Relaxed structures from a DFT study of gaseous Se(NEtMe)(OH); name: (ethylmethylamido)(hydroxo)selenium

They can include metastable forms and fragments. An ion may have rearranged or come apart. Learned potentials proposed many of the starting structures.

The neutral form of Se(NEtMe)(OH) (3 C, 9 H, 1 N, 1 O and 1 Se atoms, singlet), relaxed in ωB97X-D3(BJ):
15
pbc="F F F"
Se 1.464 -1.602 0.38
C 0.099 1.366 -0.956
C 0.535 1.032 0.47
N 0.293 -0.353 0.882
C -1.106 -0.735 1.016
H 0.624 0.725 -1.68
H -0.984 1.223 -1.094
H 0.328 2.419 -1.186
H 0.011 1.684 1.192
H 1.612 1.223 0.587
H -1.17 -1.713 1.514
H -1.63 0.01 1.638
H -1.631 -0.802 0.046
O 1.104 -1.884 -1.381
H 0.451 -2.594 -1.428

The cation of Se(NEtMe)(OH) (3 C, 9 H, 1 N, 1 O and 1 Se atoms, charge +1, doublet), relaxed in ωB97X-D3(BJ):
15
pbc="F F F"
Se 0.417 1.391 1.583
C -0.4 0.175 -1.672
C -0.744 -0.422 -0.309
N 0.294 -0.138 0.69
C 1.453 -1.021 0.802
H -1.181 -0.106 -2.392
H -0.36 1.273 -1.621
H 0.562 -0.203 -2.049
H -1.698 -0.026 0.064
H -0.823 -1.519 -0.353
H 2.176 -0.621 1.528
H 1.943 -1.114 -0.18
H 1.115 -2.012 1.141
O -1.039 2.168 1.033
H -1.714 2.174 1.735

The anion of Se(NEtMe)(OH) (3 C, 9 H, 1 N, 1 O and 1 Se atoms, charge -1, doublet), relaxed in ωB97X-D3(BJ):
15
pbc="F F F"
Se 0.437 -1.401 -1.17
C 1.297 1.674 -0.117
C 0.017 1.027 0.399
N 0.131 -0.414 0.524
C -0.965 -0.953 1.296
H 2.137 1.453 0.563
H 1.549 1.27 -1.108
H 1.182 2.77 -0.192
H -0.833 1.313 -0.265
H -0.224 1.452 1.397
H -0.864 -2.047 1.365
H -0.969 -0.534 2.325
H -1.965 -0.74 0.851
O -0.184 -2.063 -3.056
H -0.747 -2.808 -2.813
